Relaxed surfaces of LaZnPO (P4/nmm)

Miller indices refer to the conventional cell with roughly a = 4.0 Å, c = 8.9 Å. A slab's termination, or an adsorbate's site, needn't be the most stable one. Unless it was free, the lattice is the bulk crystal's, which may come from another functional.

A (102) slab (8 La, 8 O, 8 P and 8 Zn atoms), relaxed in r2SCAN+rVV10:
32
Lattice="4.0152 0 0 0 11.9651 0 0 0 26.0579" pbc="T T F"
O 3.011 8.596 7.824
Zn 3.011 2.564 8.116
P 3.011 0.167 8.355
La 3.011 6.354 8.548
P 1.004 3.691 8.627
La 1.004 9.509 8.583
Zn 1.004 1.183 9.297
O 1.004 7.268 9.291
O 3.011 5.928 10.794
Zn 3.011 11.892 10.787
P 3.011 9.474 11.306
La 3.011 3.628 11.456
La 1.004 6.85 11.677
P 1.004 0.998 11.805
O 1.004 4.563 12.279
Zn 1.004 10.555 12.287
O 3.011 3.198 13.779
Zn 3.011 9.171 13.771
P 3.011 6.763 14.252
La 3.011 0.911 14.381
La 1.004 4.133 14.602
P 1.004 10.252 14.752
O 1.004 1.833 15.263
Zn 1.004 7.834 15.271
O 3.011 0.493 16.767
Zn 3.011 6.578 16.761
P 3.011 4.07 17.431
La 1.004 1.407 17.51
La 3.011 10.217 17.475
P 1.004 7.594 17.703
Zn 1.004 5.197 17.942
O 1.004 11.13 18.234

A (101) slab (6 La, 6 O, 6 P and 6 Zn atoms), relaxed in r2SCAN+rVV10:
24
Lattice="4.0152 0 0 0 9.7363 0 0 0 25.9725" pbc="T T F"
P 3.011 1.494 7.904
O 3.011 7.635 8.41
Zn 1.004 2.442 8.53
La 1.004 8.725 8.833
La 3.011 5.728 9.768
O 1.004 6.821 10.209
Zn 3.011 1.929 10.283
P 1.004 3.342 10.838
P 3.011 9.538 11.516
Zn 1.004 1.162 12.056
O 3.011 6.023 12.062
La 1.004 7.167 12.612
La 3.011 4.026 13.361
Zn 3.011 0.295 13.917
O 1.004 5.17 13.911
P 1.004 1.655 14.456
P 3.011 7.851 15.134
Zn 1.004 9.264 15.689
O 3.011 4.373 15.763
La 1.004 5.465 16.205
La 3.011 2.468 17.14
Zn 3.011 8.751 17.443
O 1.004 3.558 17.563
P 1.004 9.7 18.068

A (103) slab (10 La, 10 O, 10 P and 10 Zn atoms), relaxed in r2SCAN+rVV10 with the first 12 atoms held:
40
Lattice="4.0152 0 0 0 14.9591 0 0 0 27.544" pbc="T T F"
Zn 1.004 0.205 12.582
P 1.004 2.675 12.551
O 3.011 7.684 12.582
La 3.011 5.33 12.77
La 1.004 8.422 13.584
O 1.004 6.068 13.772
P 3.011 11.077 13.803
Zn 3.011 13.547 13.772
P 1.004 14.401 14.932
O 3.011 4.451 14.962
Zn 1.004 11.931 14.962
La 3.011 2.096 15.15
O 3.011 14.395 7.925
La 3.011 12.172 8.125
La 1.004 0.186 8.926
P 3.011 2.644 9.039
O 1.004 12.702 9.013
Zn 3.011 5.014 9.25
P 1.004 6.007 9.968
O 3.011 10.909 10.044
Zn 1.004 3.455 10.206
La 3.011 8.506 10.457
O 1.004 9.314 11.3
La 1.004 11.664 11.28
Zn 3.011 1.856 11.394
P 3.011 14.319 11.361
La 1.004 5.22 15.997
O 1.004 2.803 16.137
P 3.011 7.875 16.093
Zn 3.011 10.317 16.298
O 3.011 1.142 17.337
P 1.004 11.236 17.267
Zn 1.004 8.75 17.431
La 3.011 13.785 17.697
La 1.004 1.938 18.28
Zn 3.011 7.127 18.501
P 3.011 4.436 18.648
O 1.004 14.551 18.578
Zn 1.004 5.512 19.355
P 1.004 7.842 19.641

A (114) slab (12 La, 12 O, 12 P and 12 Zn atoms), relaxed in r2SCAN+rVV10:
48
Lattice="5.6784 0 0 0 14.4101 0 0 0 24.9003" pbc="T T F"
P 0 12.877 7.877
La 0 5.984 7.972
O 1.339 7.836 8.098
O 4.339 7.836 8.098
Zn 1.279 0.486 8.315
Zn 4.399 0.486 8.315
P 0 2.443 8.251
La 0 9.586 8.41
P 2.839 10.644 9.647
La 2.839 3.486 9.712
O 1.432 5.451 9.671
O 4.247 5.451 9.671
La 2.839 7.413 9.833
Zn 1.415 12.629 9.842
Zn 4.263 12.629 9.842
P 2.839 0.247 10.128
P 0 8.441 11.267
La 0 1.33 11.481
O 1.421 3.237 11.551
O 4.258 3.237 11.551
La 0 5.114 11.582
Zn 1.422 10.45 11.636
Zn 4.256 10.45 11.636
P 0 12.425 11.941
P 2.839 6.192 12.959
O 1.419 0.97 13.349
O 4.26 0.97 13.349
Zn 1.417 8.166 13.265
Zn 4.262 8.166 13.265
La 2.839 13.503 13.319
La 2.839 2.876 13.42
P 2.839 10.175 13.633
P 0 3.959 14.772
Zn 1.424 5.988 15.058
Zn 4.255 5.988 15.058
La 0 11.203 15.067
La 0 0.72 15.189
O 1.407 13.165 15.229
O 4.271 13.165 15.229
P 0 7.972 15.253
La 2.839 9.031 16.49
P 2.839 1.764 16.65
Zn 1.56 3.72 16.586
Zn 4.119 3.72 16.586
O 1.5 10.78 16.802
O 4.178 10.78 16.802
La 2.839 12.632 16.928
P 2.839 5.74 17.024
